Relaxed structures from a DFT study of the etch step (*O)2SiF2 + HBr(g) → (*O)SiBrF2 + *OH (HBr breaking the Si-O back bond; once the site has reacted with 1 HF) on α-cristobalite SiO2(101) with 4.9 single silanols per nm²

They can include metastable forms, forms that only their symmetry keeps from distorting, and reference structures, such as a clean host or a free molecule. Many lattices were held, and may come from another functional. Learned potentials proposed many of the starting structures, and made any amorphous part.

A slab (1 Br, 2 F, 17 H, 63 O and 32 Si atoms), relaxed in r2SCAN+rVV10 with the first 40 atoms held:
115
Lattice="12.8567 0 0 -2.0524 12.6918 0 0 0 22.5" pbc="T T F"
H 7.08 2.814 6
H 3.353 5.987 6
H -0.375 9.16 6
H 8.755 12.333 6
H 1.73 0.184 6.474
H 10.859 3.357 6.474
H 7.132 6.53 6.474
H 3.405 9.703 6.474
O 5.86 1.102 7.332
O 2.133 4.275 7.332
O 11.262 7.448 7.332
O 7.535 10.621 7.332
Si 6.589 2.542 7.355
Si 2.862 5.715 7.355
Si -0.866 8.888 7.355
Si 8.264 12.061 7.355
Si 2.254 0.295 7.843
O 9.267 0.518 7.774
Si 11.383 3.467 7.843
O 5.539 3.691 7.774
Si 7.656 6.64 7.843
O 1.812 6.864 7.774
Si 3.929 9.813 7.843
O 10.941 10.037 7.774
O 0 2.816 7.898
O 9.129 5.989 7.898
O 5.402 9.162 7.898
O 1.675 12.335 7.898
Si 5.232 0.017 8.345
O 2.383 1.84 8.29
Si 1.505 3.19 8.345
O 11.512 5.013 8.29
Si 10.634 6.363 8.345
O 7.785 8.186 8.29
Si 6.907 9.536 8.345
O 4.058 11.358 8.29
O 7.806 2.577 8.414
O 4.078 5.75 8.414
O 0.351 8.923 8.414
O 9.481 12.096 8.414
Si 9.1 1.72 8.843
Si 5.382 4.894 8.848
O 10.408 2.665 8.87
O 6.678 5.854 8.86
Si 1.65 8.063 8.853
O 2.951 9.023 8.862
Si 10.78 11.238 8.857
O -0.772 12.192 8.864
O 1.529 3.82 9.829
O 10.659 7.04 9.809
O 6.967 10.162 9.824
O 5.268 0.618 9.851
O 8.831 1.118 10.329
O 5.229 4.295 10.335
O 1.46 7.473 10.342
O 10.584 10.693 10.364
H 5.325 11.937 10.748
O 9.137 5.463 11.222
Si 4.568 0.509 11.308
O 0.035 2.229 11.287
Si 0.858 3.624 11.281
Si 9.972 6.849 11.251
O 5.448 8.613 11.347
Si 6.252 10.008 11.264
O 5.223 11.254 11.423
O 1.749 11.787 11.397
O 3.554 1.746 11.545
O -0.145 4.86 11.565
O 8.98 8.082 11.571
Si 9.39 1.44 11.819
Si 5.707 4.574 11.858
Si 1.943 7.707 11.873
Si 11.063 10.923 11.899
O 10.813 0.713 12.008
O 9.597 3.02 12.049
O 7.169 3.938 12.147
O 3.41 7.083 12.115
O -0.32 10.314 12.117
O 5.834 6.152 12.153
O 2.057 9.282 12.201
Si 8.719 4.354 12.329
O -1.711 12.49 12.288
O 5.72 0.667 12.43
Si 12.335 1.158 12.363
O 2 3.64 12.426
O 11.133 6.829 12.379
Si 4.949 7.483 12.404
O 7.41 10.071 12.398
Si 1.229 10.648 12.43
Si -0.397 5.964 12.725
Si 8.722 9.178 12.741
Si 3.368 2.834 12.751
O 4.63 3.847 12.81
O 0.874 6.959 12.835
O 8.357 0.828 12.899
O 10.008 10.151 12.856
Si 6.899 0.52 13.485
O 12.427 1.901 13.805
O 9.003 4.931 13.82
O 5.098 8.015 13.923
O 1.425 11.17 13.951
H 9.929 4.929 14.111
O -0.764 5.22 14.128
O 8.346 8.444 14.142
O 3.183 2.13 14.192
H 5.99 8.198 14.245
F 4.84 11.806 14.194
H 7.88 11.973 14.175
H -0.309 4.391 14.323
H 8.814 7.637 14.382
H 2.138 10.777 14.461
H 12.127 1.384 14.564
F 6.595 1.557 14.64
H 3.973 1.942 14.705
Br 8.45 12.179 15.467

A slab (1 Br, 2 F, 17 H, 63 O and 32 Si atoms), relaxed in r2SCAN+rVV10 with the first 40 atoms held:
115
Lattice="12.8567 0 0 -2.0524 12.6918 0 0 0 22.5" pbc="T T F"
H 7.08 2.814 6
H 3.353 5.987 6
H -0.375 9.16 6
H 8.755 12.333 6
H 1.73 0.184 6.474
H 10.859 3.357 6.474
H 7.132 6.53 6.474
H 3.405 9.703 6.474
O 5.86 1.102 7.332
O 2.133 4.275 7.332
O 11.262 7.448 7.332
O 7.535 10.621 7.332
Si 6.589 2.542 7.355
Si 2.862 5.715 7.355
Si -0.866 8.888 7.355
Si 8.264 12.061 7.355
Si 2.254 0.295 7.843
O 9.267 0.518 7.774
Si 11.383 3.467 7.843
O 5.539 3.691 7.774
Si 7.656 6.64 7.843
O 1.812 6.864 7.774
Si 3.929 9.813 7.843
O 10.941 10.037 7.774
O 0 2.816 7.898
O 9.129 5.989 7.898
O 5.402 9.162 7.898
O 1.675 12.335 7.898
Si 5.232 0.017 8.345
O 2.383 1.84 8.29
Si 1.505 3.19 8.345
O 11.512 5.013 8.29
Si 10.634 6.363 8.345
O 7.785 8.186 8.29
Si 6.907 9.536 8.345
O 4.058 11.358 8.29
O 7.806 2.577 8.414
O 4.078 5.75 8.414
O 0.351 8.923 8.414
O 9.481 12.096 8.414
Si 9.11 1.724 8.84
Si 10.777 11.238 8.847
O 10.411 2.679 8.868
Si 5.377 4.891 8.855
O 6.682 5.843 8.866
Si 1.651 8.063 8.852
O 2.951 9.022 8.866
O -0.773 12.19 8.866
O 1.522 3.91 9.78
O 10.647 7.005 9.826
O 6.953 10.143 9.831
O 5.236 0.599 9.877
O 8.938 1.143 10.335
O 5.186 4.287 10.345
O 1.455 7.473 10.344
O 10.553 10.656 10.334
O 0.259 2.15 11.208
Si 0.886 3.641 11.226
Si 4.541 0.423 11.327
O 9.211 5.339 11.251
Si 9.98 6.766 11.272
O 5.541 8.428 11.267
Si 6.229 9.895 11.257
O 1.719 11.697 11.363
O 5.077 10.99 11.509
O 3.502 1.64 11.602
O -0.22 4.76 11.584
O 8.967 7.977 11.613
H 5.391 11.877 11.742
Si 9.542 1.341 11.818
Si 5.7 4.468 11.874
Si 1.951 7.645 11.877
Si 11.083 10.832 11.85
O 11.031 0.765 12.007
O -0.331 10.129 12.016
O 7.176 3.851 12.074
O 3.424 7.03 12.089
O 9.573 2.897 12.233
O -1.549 12.391 12.225
Si 12.573 1.105 12.326
O 2.082 3.785 12.3
O 5.805 6.022 12.269
O 2.051 9.204 12.29
Si 8.708 4.259 12.361
O 11.148 6.788 12.395
Si 4.968 7.4 12.386
O 7.411 10.002 12.376
Si 1.186 10.559 12.384
O 5.649 0.522 12.534
O 8.579 0.399 12.745
Si 3.301 2.814 12.715
Si -0.406 5.893 12.737
Si 8.723 9.124 12.736
O 4.677 3.655 12.84
O 0.897 6.848 12.819
O 10.007 10.113 12.826
H 6.984 12.468 13.322
O -0.106 1.776 13.796
O 8.898 4.91 13.841
O 5.115 8.021 13.875
O 1.321 11.225 13.862
Si 6.088 0.537 14.071
H 0.814 1.826 14.112
O 2.768 2.21 14.128
H 9.8 4.884 14.191
O -0.766 5.178 14.156
H 6.016 8.153 14.199
O 8.367 8.435 14.169
F 6.982 1.783 14.406
H -0.342 4.336 14.356
H 8.785 7.594 14.381
H 3.342 1.602 14.612
H 1.415 10.64 14.617
Br 4.874 11.376 14.846
F 4.813 0.772 15.004

A slab (1 Br, 2 F, 17 H, 63 O and 32 Si atoms), relaxed in r2SCAN+rVV10 with the first 40 atoms held:
115
Lattice="12.8567 0 0 -2.0524 12.6918 0 0 0 22.5" pbc="T T F"
H 7.08 2.814 6
H 3.353 5.987 6
H -0.375 9.16 6
H 8.755 12.333 6
H 1.73 0.184 6.474
H 10.859 3.357 6.474
H 7.132 6.53 6.474
H 3.405 9.703 6.474
O 5.86 1.102 7.332
O 2.133 4.275 7.332
O 11.262 7.448 7.332
O 7.535 10.621 7.332
Si 6.589 2.542 7.355
Si 2.862 5.715 7.355
Si -0.866 8.888 7.355
Si 8.264 12.061 7.355
Si 2.254 0.295 7.843
O 9.267 0.518 7.774
Si 11.383 3.467 7.843
O 5.539 3.691 7.774
Si 7.656 6.64 7.843
O 1.812 6.864 7.774
Si 3.929 9.813 7.843
O 10.941 10.037 7.774
O 0 2.816 7.898
O 9.129 5.989 7.898
O 5.402 9.162 7.898
O 1.675 12.335 7.898
Si 5.232 0.017 8.345
O 2.383 1.84 8.29
Si 1.505 3.19 8.345
O 11.512 5.013 8.29
Si 10.634 6.363 8.345
O 7.785 8.186 8.29
Si 6.907 9.536 8.345
O 4.058 11.358 8.29
O 7.806 2.577 8.414
O 4.078 5.75 8.414
O 0.351 8.923 8.414
O 9.481 12.096 8.414
Si 9.107 1.72 8.849
Si 10.778 11.236 8.849
O 10.409 2.674 8.868
Si 5.374 4.891 8.852
O 6.68 5.843 8.864
Si 1.652 8.067 8.853
O 2.952 9.027 8.862
O -0.774 12.191 8.865
O 5.304 0.621 9.846
O 1.492 3.853 9.815
O 10.659 7.007 9.824
O 6.957 10.156 9.826
O 8.918 1.123 10.347
O 5.151 4.294 10.334
O 10.567 10.65 10.336
O 1.472 7.512 10.354
H 5.27 11.856 10.782
Si 4.577 0.489 11.282
O 0.041 2.251 11.287
Si 0.83 3.67 11.273
O 9.066 5.5 11.262
Si 9.968 6.846 11.272
O 5.52 8.521 11.347
Si 6.256 9.958 11.272
O 1.748 11.769 11.329
O 5.169 11.155 11.438
O 3.521 1.698 11.486
O -0.178 4.88 11.61
O 9.014 8.113 11.567
Si 9.407 1.459 11.862
Si 5.65 4.496 11.863
Si 1.955 7.736 11.887
Si 11.07 10.894 11.855
O 7.122 3.847 12.039
O 9.573 3.047 12.096
O 3.414 7.098 12.12
O -0.317 10.265 12.059
O 10.848 0.799 12.17
O 5.784 6.057 12.231
O -1.654 12.478 12.158
Si 8.637 4.352 12.312
O 2.07 9.305 12.27
O 5.679 0.649 12.448
Si 12.41 1.139 12.353
O 2.015 3.685 12.372
O 11.111 6.801 12.414
Si 4.963 7.44 12.427
O 7.415 10.059 12.397
Si 1.217 10.665 12.385
Si 3.305 2.771 12.692
Si 8.737 9.195 12.746
O 4.612 3.713 12.829
Si -0.385 5.994 12.785
O 0.872 7.006 12.83
O 8.327 0.816 12.862
O 10.017 10.188 12.856
Si 6.884 0.553 13.494
O 8.856 4.986 13.792
O 1.383 11.368 13.848
O -0.202 1.709 13.876
O 5.115 8.002 13.933
O 2.895 1.992 14.065
O 8.397 8.445 14.146
H 0.717 1.872 14.152
H 3.334 1.159 14.275
O -0.473 5.34 14.255
H 8.86 7.625 14.35
H 6.004 8.204 14.251
F 4.809 11.872 14.253
H 9.031 4.354 14.506
H 11.601 4.848 14.528
F 6.62 1.66 14.588
H 1.57 10.802 14.601
H 11.501 2.261 14.855
Br 10.43 2.743 15.764

A slab (1 Br, 2 F, 17 H, 63 O and 32 Si atoms), relaxed in r2SCAN+rVV10 with the first 40 atoms held:
115
Lattice="12.8567 0 0 -2.0524 12.6918 0 0 0 22.5" pbc="T T F"
H 7.08 2.814 6
H 3.353 5.987 6
H -0.375 9.16 6
H 8.755 12.333 6
H 1.73 0.184 6.474
H 10.859 3.357 6.474
H 7.132 6.53 6.474
H 3.405 9.703 6.474
O 5.86 1.102 7.332
O 2.133 4.275 7.332
O 11.262 7.448 7.332
O 7.535 10.621 7.332
Si 6.589 2.542 7.355
Si 2.862 5.715 7.355
Si -0.866 8.888 7.355
Si 8.264 12.061 7.355
Si 2.254 0.295 7.843
O 9.267 0.518 7.774
Si 11.383 3.467 7.843
O 5.539 3.691 7.774
Si 7.656 6.64 7.843
O 1.812 6.864 7.774
Si 3.929 9.813 7.843
O 10.941 10.037 7.774
O 0 2.816 7.898
O 9.129 5.989 7.898
O 5.402 9.162 7.898
O 1.675 12.335 7.898
Si 5.232 0.017 8.345
O 2.383 1.84 8.29
Si 1.505 3.19 8.345
O 11.512 5.013 8.29
Si 10.634 6.363 8.345
O 7.785 8.186 8.29
Si 6.907 9.536 8.345
O 4.058 11.358 8.29
O 7.806 2.577 8.414
O 4.078 5.75 8.414
O 0.351 8.923 8.414
O 9.481 12.096 8.414
Si 1.653 8.068 8.85
Si 9.107 1.721 8.85
O 10.409 2.673 8.868
Si 5.375 4.892 8.851
O 6.679 5.844 8.864
O 2.953 9.026 8.863
Si 10.78 11.236 8.851
O -0.774 12.193 8.864
O 5.294 0.631 9.844
O 1.498 3.844 9.82
O 10.655 7.007 9.824
O 6.955 10.156 9.827
O 5.151 4.297 10.333
O 1.471 7.503 10.349
O 10.584 10.649 10.341
O 8.912 1.13 10.35
H 5.287 11.88 10.812
Si 4.555 0.496 11.273
O 0.013 2.263 11.291
Si 0.817 3.671 11.27
O 9.053 5.498 11.252
Si 9.952 6.844 11.265
O 5.503 8.526 11.339
Si 6.248 9.96 11.27
O 1.732 11.772 11.31
O 5.158 11.155 11.436
O 3.498 1.705 11.482
O -0.17 4.903 11.586
O 9.002 8.116 11.556
Si 9.393 1.469 11.869
Si 5.646 4.503 11.863
Si 1.954 7.743 11.877
Si 11.064 10.908 11.867
O 9.559 3.055 12.108
O 7.115 3.857 12.051
O 3.406 7.098 12.13
O -0.32 10.299 12.11
O 10.828 0.804 12.18
O 5.777 6.064 12.23
O 2.076 9.315 12.235
O -1.675 12.493 12.159
Si 8.631 4.364 12.329
O 5.649 0.657 12.447
Si 12.389 1.154 12.37
O 1.99 3.687 12.388
O 11.097 6.806 12.408
Si 4.957 7.446 12.424
O 7.402 10.053 12.399
Si 1.224 10.673 12.389
Si 3.292 2.777 12.689
Si 8.729 9.191 12.742
O 4.594 3.725 12.821
Si -0.397 6.01 12.759
O 0.867 7.02 12.828
O 8.299 0.816 12.853
O 10.003 10.191 12.852
Si 6.858 0.581 13.49
O 8.834 5.011 13.799
O -0.22 1.723 13.884
O 5.111 8.015 13.928
O 1.422 11.323 13.874
O 2.897 2.008 14.073
O 8.394 8.429 14.137
H 0.704 1.816 14.168
O -0.628 5.324 14.207
H 6.003 8.208 14.245
H 3.359 1.194 14.303
H 8.835 7.59 14.317
F 4.754 11.905 14.266
H 2.104 10.929 14.426
H 9.237 4.445 14.477
F 6.591 1.694 14.575
H 0.145 5.105 14.731
H 11.292 2.241 14.933
Br 10.11 2.505 15.74

A slab (1 Br, 2 F, 17 H, 63 O and 32 Si atoms), relaxed in r2SCAN+rVV10 with the first 40 atoms held:
115
Lattice="12.8567 0 0 -2.0524 12.6918 0 0 0 22.5" pbc="T T F"
H 7.08 2.814 6
H 3.353 5.987 6
H -0.375 9.16 6
H 8.755 12.333 6
H 1.73 0.184 6.474
H 10.859 3.357 6.474
H 7.132 6.53 6.474
H 3.405 9.703 6.474
O 5.86 1.102 7.332
O 2.133 4.275 7.332
O 11.262 7.448 7.332
O 7.535 10.621 7.332
Si 6.589 2.542 7.355
Si 2.862 5.715 7.355
Si -0.866 8.888 7.355
Si 8.264 12.061 7.355
Si 2.254 0.295 7.843
O 9.267 0.518 7.774
Si 11.383 3.467 7.843
O 5.539 3.691 7.774
Si 7.656 6.64 7.843
O 1.812 6.864 7.774
Si 3.929 9.813 7.843
O 10.941 10.037 7.774
O 0 2.816 7.898
O 9.129 5.989 7.898
O 5.402 9.162 7.898
O 1.675 12.335 7.898
Si 5.232 0.017 8.345
O 2.383 1.84 8.29
Si 1.505 3.19 8.345
O 11.512 5.013 8.29
Si 10.634 6.363 8.345
O 7.785 8.186 8.29
Si 6.907 9.536 8.345
O 4.058 11.358 8.29
O 7.806 2.577 8.414
O 4.078 5.75 8.414
O 0.351 8.923 8.414
O 9.481 12.096 8.414
Si 9.101 1.715 8.844
O 10.405 2.671 8.865
Si 5.381 4.893 8.852
O 6.683 5.847 8.865
Si 1.649 8.067 8.857
O 2.957 9.024 8.876
Si 10.778 11.241 8.852
O -0.768 12.188 8.865
O 5.281 0.638 9.835
O 1.553 3.814 9.834
O 10.649 6.996 9.829
O 6.919 10.162 9.828
O 8.866 1.099 10.315
O 5.209 4.307 10.349
O 1.443 7.52 10.363
O 10.558 10.696 10.353
O 0.112 2.121 11.222
O 5.649 8.325 11.221
Si 4.638 0.399 11.289
Si 0.898 3.534 11.281
O 9.192 5.406 11.332
Si 10.02 6.801 11.299
Si 6.286 9.823 11.274
H 4.231 10.674 11.299
O 1.967 11.595 11.325
O 3.492 1.509 11.563
O -0.115 4.74 11.624
O 9.033 8.026 11.64
O 5.102 10.866 11.669
Si 9.429 1.336 11.807
Si 5.71 4.433 11.884
Si 1.965 7.663 11.892
Si -1.753 10.889 11.866
O 10.87 0.637 11.98
O 3.454 7.051 12.013
O -0.266 10.265 11.956
O 9.627 2.918 12.087
O 7.192 3.811 12.081
Si 12.38 1.098 12.334
Si 8.729 4.235 12.341
O -1.63 12.444 12.303
O 5.766 0.594 12.416
O 2.054 3.505 12.419
O 5.796 5.966 12.372
O 11.216 6.766 12.386
Si 5.001 7.365 12.362
O 2.069 9.209 12.37
O 7.452 9.977 12.375
Si 1.248 10.603 12.409
Si 3.379 2.631 12.733
O 4.67 3.6 12.793
Si -0.344 5.873 12.762
O 0.954 6.838 12.844
Si 8.79 9.154 12.79
O 8.403 0.681 12.858
O 10.084 10.121 12.853
Si 6.946 0.512 13.486
O 12.48 1.887 13.75
O 5.231 8.017 13.835
O 8.92 4.7 13.901
O 1.361 11.229 13.892
H 4.809 8.858 14.041
O 3.251 1.817 14.137
H 9.718 5.207 14.113
H 1.103 12.146 14.053
O -0.708 5.174 14.182
O 8.599 8.487 14.249
H -0.366 4.285 14.336
F 4.82 11.879 14.33
H 11.79 1.746 14.417
F 6.694 1.686 14.515
H 7.705 8.21 14.478
H 3.742 2.151 14.893
H 9.353 3.29 15.003
Br 9.892 2.243 15.857

A slab (1 Br, 2 F, 17 H, 63 O and 32 Si atoms), relaxed in r2SCAN+rVV10 with the first 40 atoms held:
115
Lattice="12.8567 0 0 -2.0524 12.6918 0 0 0 22.5" pbc="T T F"
H 7.08 2.814 6
H 3.353 5.987 6
H -0.375 9.16 6
H 8.755 12.333 6
H 1.73 0.184 6.474
H 10.859 3.357 6.474
H 7.132 6.53 6.474
H 3.405 9.703 6.474
O 5.86 1.102 7.332
O 2.133 4.275 7.332
O 11.262 7.448 7.332
O 7.535 10.621 7.332
Si 6.589 2.542 7.355
Si 2.862 5.715 7.355
Si -0.866 8.888 7.355
Si 8.264 12.061 7.355
Si 2.254 0.295 7.843
O 9.267 0.518 7.774
Si 11.383 3.467 7.843
O 5.539 3.691 7.774
Si 7.656 6.64 7.843
O 1.812 6.864 7.774
Si 3.929 9.813 7.843
O 10.941 10.037 7.774
O 0 2.816 7.898
O 9.129 5.989 7.898
O 5.402 9.162 7.898
O 1.675 12.335 7.898
Si 5.232 0.017 8.345
O 2.383 1.84 8.29
Si 1.505 3.19 8.345
O 11.512 5.013 8.29
Si 10.634 6.363 8.345
O 7.785 8.186 8.29
Si 6.907 9.536 8.345
O 4.058 11.358 8.29
O 7.806 2.577 8.414
O 4.078 5.75 8.414
O 0.351 8.923 8.414
O 9.481 12.096 8.414
Si 9.101 1.718 8.848
Si 5.381 4.895 8.848
Si 10.779 11.239 8.844
O 10.408 2.665 8.868
O 6.679 5.853 8.862
Si 1.65 8.065 8.855
O 2.953 9.021 8.863
O -0.772 12.191 8.867
O 5.275 0.62 9.849
O 1.543 3.825 9.827
O 10.64 7.034 9.815
O 6.99 10.152 9.824
O 8.855 1.102 10.332
O 5.216 4.31 10.339
O 10.566 10.672 10.342
O 1.45 7.502 10.354
H 5.418 11.97 10.754
Si 4.602 0.483 11.316
O 0.02 2.25 11.263
Si 0.871 3.628 11.278
O 9.14 5.488 11.287
Si 9.987 6.864 11.281
O 5.424 8.63 11.341
Si 6.267 10.007 11.259
O 5.251 11.266 11.395
O 1.805 11.746 11.392
O 3.569 1.703 11.567
O -0.117 4.869 11.573
O 9.019 8.116 11.615
Si 9.414 1.436 11.826
Si 11.087 10.932 11.845
Si 5.708 4.565 11.863
Si 1.946 7.719 11.884
O 10.847 0.725 12.019
O 9.608 3.022 12.02
O 7.168 3.924 12.12
O 3.415 7.084 12.088
O -0.317 10.281 12.07
O 5.829 6.143 12.187
O -1.65 12.5 12.21
Si 12.375 1.156 12.34
Si 8.715 4.337 12.348
O 2.065 9.284 12.263
O 5.751 0.641 12.437
O 2.012 3.61 12.422
O 11.173 6.844 12.378
Si 4.952 7.481 12.387
O 7.41 10.039 12.401
Si 1.22 10.651 12.436
Si -0.376 5.966 12.739
Si 3.378 2.807 12.755
O 4.636 3.825 12.812
Si 8.751 9.213 12.779
O 8.378 0.835 12.903
O 0.901 6.953 12.855
O 10.028 10.229 12.865
Si 6.938 0.455 13.483
O 12.542 1.832 13.808
O 8.932 4.832 13.87
O 5.242 7.975 13.91
O 1.39 11.23 13.935
O -0.74 5.22 14.138
F 4.914 11.709 14.129
O 3.188 2.117 14.207
H 9.838 4.994 14.169
H 4.853 8.805 14.203
H -0.309 4.377 14.32
O 8.637 8.579 14.257
H -0.08 1.244 14.537
H 7.812 8.14 14.492
H 0.611 11.325 14.497
H 10.534 10.812 14.588
F 6.612 1.433 14.683
H 3.989 1.891 14.689
Br -1.68 11.506 15.684

A slab (1 Br, 2 F, 17 H, 63 O and 32 Si atoms), relaxed in r2SCAN+rVV10 with the first 40 atoms held:
115
Lattice="12.8567 0 0 -2.0524 12.6918 0 0 0 22.5" pbc="T T F"
H 7.08 2.814 6
H 3.353 5.987 6
H -0.375 9.16 6
H 8.755 12.333 6
H 1.73 0.184 6.474
H 10.859 3.357 6.474
H 7.132 6.53 6.474
H 3.405 9.703 6.474
O 5.86 1.102 7.332
O 2.133 4.275 7.332
O 11.262 7.448 7.332
O 7.535 10.621 7.332
Si 6.589 2.542 7.355
Si 2.862 5.715 7.355
Si -0.866 8.888 7.355
Si 8.264 12.061 7.355
Si 2.254 0.295 7.843
O 9.267 0.518 7.774
Si 11.383 3.467 7.843
O 5.539 3.691 7.774
Si 7.656 6.64 7.843
O 1.812 6.864 7.774
Si 3.929 9.813 7.843
O 10.941 10.037 7.774
O 0 2.816 7.898
O 9.129 5.989 7.898
O 5.402 9.162 7.898
O 1.675 12.335 7.898
Si 5.232 0.017 8.345
O 2.383 1.84 8.29
Si 1.505 3.19 8.345
O 11.512 5.013 8.29
Si 10.634 6.363 8.345
O 7.785 8.186 8.29
Si 6.907 9.536 8.345
O 4.058 11.358 8.29
O 7.806 2.577 8.414
O 4.078 5.75 8.414
O 0.351 8.923 8.414
O 9.481 12.096 8.414
Si 9.107 1.72 8.848
O 10.408 2.672 8.868
Si 5.378 4.893 8.852
O 6.678 5.85 8.861
Si 1.65 8.064 8.853
O 2.953 9.021 8.864
Si 10.778 11.237 8.852
O -0.776 12.192 8.862
O 1.536 3.876 9.802
O 10.665 7.053 9.803
O 6.95 10.151 9.832
O 5.253 0.608 9.854
O 5.204 4.297 10.341
O 1.454 7.481 10.346
O 10.55 10.678 10.349
O 8.926 1.125 10.358
H 5.51 12.046 10.887
O 0.088 2.249 11.227
Si 0.863 3.671 11.248
O 9.048 5.57 11.211
Si 9.95 6.911 11.235
O 1.565 11.739 11.207
Si 4.491 0.417 11.276
O 5.376 8.628 11.344
Si 6.215 10.001 11.264
O 5.213 11.283 11.405
O 9.006 8.18 11.541
O 3.548 1.705 11.55
O -0.163 4.879 11.559
Si 9.47 1.552 11.836
Si 5.674 4.564 11.872
Si 1.906 7.735 11.884
Si 11.018 10.928 11.88
O 9.621 3.146 11.98
O 7.153 3.972 12.143
O -0.41 10.228 12.129
O 10.893 0.881 12.16
O 5.764 6.146 12.172
O 3.363 7.11 12.165
O 2.013 9.316 12.196
O -1.652 12.502 12.19
Si 8.688 4.433 12.305
Si 1.127 10.659 12.344
Si 12.463 1.201 12.37
O 2.025 3.706 12.372
O 11.095 6.842 12.376
Si 4.908 7.496 12.422
O 7.346 10.056 12.415
H 4.157 12.348 12.41
O 5.535 0.355 12.517
Si 3.337 2.818 12.713
Si -0.433 5.984 12.718
Si 8.693 9.224 12.745
O 4.622 3.791 12.827
O 0.828 6.988 12.836
O 8.372 0.977 12.878
O 9.927 10.261 12.87
O -0.114 1.856 13.833
O 8.978 4.978 13.807
O 1.297 11.302 13.829
O 5.097 8.046 13.929
H 0.808 1.823 14.137
O 2.951 2.099 14.125
H 9.904 4.967 14.097
O -0.81 5.234 14.116
O 8.36 8.436 14.127
H 5.997 8.21 14.239
H 2.19 11.313 14.187
H -0.368 4.401 14.317
H 8.825 7.616 14.323
Si 7.913 0.94 14.41
H 3.476 1.337 14.391
F 6.845 2.051 14.713
F 5.186 12.237 14.696
Br 9.605 1.215 15.745

A slab (1 Br, 2 F, 17 H, 63 O and 32 Si atoms), relaxed in r2SCAN+rVV10 with the first 40 atoms held:
115
Lattice="12.8567 0 0 -2.0524 12.6918 0 0 0 22.5" pbc="T T F"
H 7.08 2.814 6
H 3.353 5.987 6
H -0.375 9.16 6
H 8.755 12.333 6
H 1.73 0.184 6.474
H 10.859 3.357 6.474
H 7.132 6.53 6.474
H 3.405 9.703 6.474
O 5.86 1.102 7.332
O 2.133 4.275 7.332
O 11.262 7.448 7.332
O 7.535 10.621 7.332
Si 6.589 2.542 7.355
Si 2.862 5.715 7.355
Si -0.866 8.888 7.355
Si 8.264 12.061 7.355
Si 2.254 0.295 7.843
O 9.267 0.518 7.774
Si 11.383 3.467 7.843
O 5.539 3.691 7.774
Si 7.656 6.64 7.843
O 1.812 6.864 7.774
Si 3.929 9.813 7.843
O 10.941 10.037 7.774
O 0 2.816 7.898
O 9.129 5.989 7.898
O 5.402 9.162 7.898
O 1.675 12.335 7.898
Si 5.232 0.017 8.345
O 2.383 1.84 8.29
Si 1.505 3.19 8.345
O 11.512 5.013 8.29
Si 10.634 6.363 8.345
O 7.785 8.186 8.29
Si 6.907 9.536 8.345
O 4.058 11.358 8.29
O 7.806 2.577 8.414
O 4.078 5.75 8.414
O 0.351 8.923 8.414
O 9.481 12.096 8.414
Si 9.105 1.719 8.849
Si 5.38 4.894 8.847
O 10.408 2.67 8.868
O 6.679 5.851 8.86
Si 1.651 8.063 8.853
O 2.952 9.022 8.862
Si 10.778 11.236 8.853
O -0.778 12.193 8.861
O 1.535 3.858 9.812
O 10.665 7.059 9.8
O 6.962 10.156 9.827
O 5.245 0.617 9.853
O 5.216 4.294 10.335
O 1.47 7.468 10.343
O 10.547 10.674 10.348
O 8.911 1.121 10.359
H 5.564 12.094 10.851
O 0.059 2.259 11.247
O 9.059 5.579 11.216
Si 9.957 6.922 11.237
O 1.522 11.768 11.182
Si 4.477 0.425 11.273
Si 0.861 3.666 11.26
O 5.347 8.683 11.345
Si 6.219 10.034 11.254
O 5.246 11.339 11.37
O 9.009 8.187 11.547
O 3.578 1.733 11.586
O -0.145 4.893 11.568
Si 9.456 1.552 11.837
Si 5.691 4.604 11.853
Si 1.916 7.756 11.878
Si 11.017 10.925 11.879
O 9.622 3.146 11.957
O 5.786 6.192 12.109
O 2.01 9.342 12.147
O -0.418 10.216 12.13
O 10.872 0.865 12.156
O 7.16 3.997 12.151
O 3.372 7.14 12.188
O -1.659 12.502 12.178
Si 8.703 4.437 12.304
Si 1.116 10.678 12.327
H 4.16 12.306 12.344
Si 12.442 1.19 12.372
O 2.013 3.676 12.395
O 11.105 6.855 12.374
Si 4.921 7.527 12.413
O 7.348 10.072 12.405
O 5.518 0.286 12.515
Si 3.369 2.859 12.739
Si -0.418 6.005 12.719
Si 8.688 9.237 12.744
O 4.629 3.866 12.822
O 0.838 7.013 12.835
O 8.356 1.01 12.896
O 9.925 10.268 12.876
O 9.003 4.958 13.811
O 1.293 11.311 13.808
O -0.159 1.817 13.85
O 5.164 8.041 13.925
H 2.127 11.77 13.963
H 9.931 4.957 14.094
O -0.796 5.267 14.123
O 8.332 8.458 14.126
H 0.726 1.701 14.222
O 3.077 2.189 14.191
H 6.08 8.171 14.208
Si 7.907 0.948 14.43
H -0.31 4.471 14.365
H 8.847 7.684 14.374
H 3.835 1.879 14.695
F 6.688 1.906 14.702
Br 5.317 11.617 15.025
F 9.088 1.457 15.34
